Relaxed structures from a DFT study of these cases:
- Sn in place of one Ru atom in the top plane of the Ru(0001) surface
- Sn in place of one Ru atom 2.1 Å below the Ru(0001) surface
- Sn in place of one Ru atom 4.2 Å below the Ru(0001) surface

They can include metastable forms, forms that only their symmetry keeps from distorting, and reference structures, such as a clean host or a free molecule. Many lattices were held, and may come from another functional. Learned potentials proposed many of the starting structures, and made any amorphous part.

A slab (53 Ru and 1 Sn atoms), relaxed in rev-vdW-DF2 with the first 18 atoms held:
54
Lattice="8.127 0 0 -4.0635 7.0382 0 0 0 24.2" pbc="T T F"
Ru 0 1.564 5.5
Ru 2.709 1.564 5.5
Ru 5.418 1.564 5.5
Ru -1.355 3.91 5.5
Ru 1.354 3.91 5.5
Ru 4.064 3.91 5.5
Ru -2.709 6.256 5.5
Ru 0 6.256 5.5
Ru 2.709 6.256 5.5
Ru 1.355 0.782 7.637
Ru 4.064 0.782 7.637
Ru 6.772 0.782 7.637
Ru 0 3.128 7.637
Ru 2.709 3.128 7.637
Ru 5.418 3.128 7.637
Ru -1.355 5.474 7.637
Ru 1.355 5.474 7.637
Ru 4.064 5.474 7.637
Ru -0.001 1.564 9.765
Ru 2.709 1.564 9.765
Ru 5.418 1.565 9.753
Ru -1.356 3.909 9.753
Ru 1.354 3.908 9.756
Ru 4.064 3.909 9.753
Ru -2.709 6.256 9.765
Ru -0.002 6.257 9.756
Ru 2.71 6.257 9.756
Ru 1.354 0.782 11.928
Ru 4.064 0.78 11.917
Ru 6.772 0.78 11.917
Ru 0.001 3.13 11.917
Ru 2.707 3.13 11.917
Ru 5.418 3.128 11.93
Ru -1.353 5.475 11.917
Ru 1.354 5.474 11.93
Ru 4.061 5.475 11.917
Ru 5.418 1.579 14.03
Ru -1.368 3.902 14.03
Ru 4.076 3.902 14.03
Ru 0.002 1.562 14.066
Ru 2.707 1.563 14.066
Ru 1.354 3.91 14.055
Ru -2.709 6.258 14.066
Ru -0.001 6.256 14.055
Ru 2.709 6.256 14.055
Ru 4.024 0.719 16.127
Ru 6.813 0.719 16.128
Ru 1.355 0.782 16.143
Ru 0.074 3.124 16.128
Ru 2.635 3.124 16.128
Ru -1.32 5.539 16.127
Ru 1.354 5.474 16.106
Ru 4.029 5.54 16.128
Sn 5.418 3.127 16.625

A slab (53 Ru and 1 Sn atoms), relaxed in rev-vdW-DF2 with the first 18 atoms held:
54
Lattice="8.127 0 0 -4.0635 7.0382 0 0 0 24.2" pbc="T T F"
Ru 0 1.564 5.5
Ru 2.709 1.564 5.5
Ru 5.418 1.564 5.5
Ru -1.355 3.91 5.5
Ru 1.354 3.91 5.5
Ru 4.064 3.91 5.5
Ru -2.709 6.256 5.5
Ru 0 6.256 5.5
Ru 2.709 6.256 5.5
Ru 1.355 0.782 7.637
Ru 4.064 0.782 7.637
Ru 6.772 0.782 7.637
Ru 0 3.128 7.637
Ru 2.709 3.128 7.637
Ru 5.418 3.128 7.637
Ru -1.355 5.474 7.637
Ru 1.355 5.474 7.637
Ru 4.064 5.474 7.637
Ru 0.006 1.567 9.748
Ru 2.703 1.567 9.748
Ru -1.349 3.914 9.748
Ru 4.058 3.914 9.748
Ru -0.001 6.25 9.748
Ru 2.71 6.25 9.748
Ru 5.418 1.564 9.783
Ru 1.354 3.91 9.765
Ru -2.709 6.256 9.754
Ru 1.354 0.783 11.927
Ru 4.035 0.766 11.877
Ru 6.801 0.766 11.878
Ru -0.001 3.128 11.925
Ru 2.709 3.128 11.925
Ru 5.418 3.162 11.877
Ru -1.354 5.474 11.928
Ru 1.354 5.476 11.925
Ru 4.063 5.474 11.927
Ru 0.054 1.572 14.089
Ru 2.654 1.572 14.089
Sn 5.417 1.565 14.076
Ru 1.354 3.911 14.085
Ru -1.322 3.955 14.089
Ru 4.03 3.955 14.089
Ru -0.022 6.207 14.089
Ru 2.731 6.207 14.089
Ru -2.709 6.257 14.086
Ru 0.018 3.14 16.147
Ru 2.69 3.141 16.147
Ru 1.354 5.454 16.147
Ru 1.354 0.796 16.157
Ru 4.009 0.753 16.206
Ru 6.826 0.753 16.206
Ru 5.417 3.192 16.206
Ru -1.344 5.469 16.157
Ru 4.052 5.469 16.157

A slab (53 Ru and 1 Sn atoms), relaxed in rev-vdW-DF2 with the first 18 atoms held:
54
Lattice="8.127 0 0 -4.0635 7.0382 0 0 0 24.2" pbc="T T F"
Ru 0 1.564 5.5
Ru 2.709 1.564 5.5
Ru 5.418 1.564 5.5
Ru -1.355 3.91 5.5
Ru 1.354 3.91 5.5
Ru 4.064 3.91 5.5
Ru -2.709 6.256 5.5
Ru 0 6.256 5.5
Ru 2.709 6.256 5.5
Ru 1.355 0.782 7.637
Ru 4.064 0.782 7.637
Ru 6.772 0.782 7.637
Ru 0 3.128 7.637
Ru 2.709 3.128 7.637
Ru 5.418 3.128 7.637
Ru -1.355 5.474 7.637
Ru 1.355 5.474 7.637
Ru 4.064 5.474 7.637
Ru 2.71 1.536 9.716
Ru 1.332 3.923 9.716
Ru 4.088 3.923 9.716
Ru 0.006 1.566 9.761
Ru 5.414 1.566 9.761
Ru -1.353 3.908 9.767
Ru -2.709 6.256 9.767
Ru 0.002 6.256 9.767
Ru 2.71 6.25 9.761
Ru 6.775 0.781 11.949
Sn 2.711 3.127 11.935
Ru 1.319 0.73 11.958
Ru 4.104 0.73 11.958
Ru -0.06 3.119 11.958
Ru 5.483 3.12 11.959
Ru -1.352 5.473 11.968
Ru 1.332 5.531 11.958
Ru 4.091 5.531 11.958
Ru -0.001 1.56 14.114
Ru 5.426 1.56 14.114
Ru -1.35 3.909 14.119
Ru -2.704 6.254 14.119
Ru 0.003 6.254 14.119
Ru 2.713 6.259 14.114
Ru 2.713 1.551 14.175
Ru 1.348 3.915 14.176
Ru 4.077 3.914 14.175
Ru 1.354 0.774 16.189
Ru 4.071 0.774 16.189
Ru 6.776 0.781 16.171
Ru -0.004 3.126 16.189
Ru 2.713 3.127 16.193
Ru 5.429 3.126 16.189
Ru -1.35 5.472 16.17
Ru 1.355 5.479 16.189
Ru 4.071 5.479 16.188
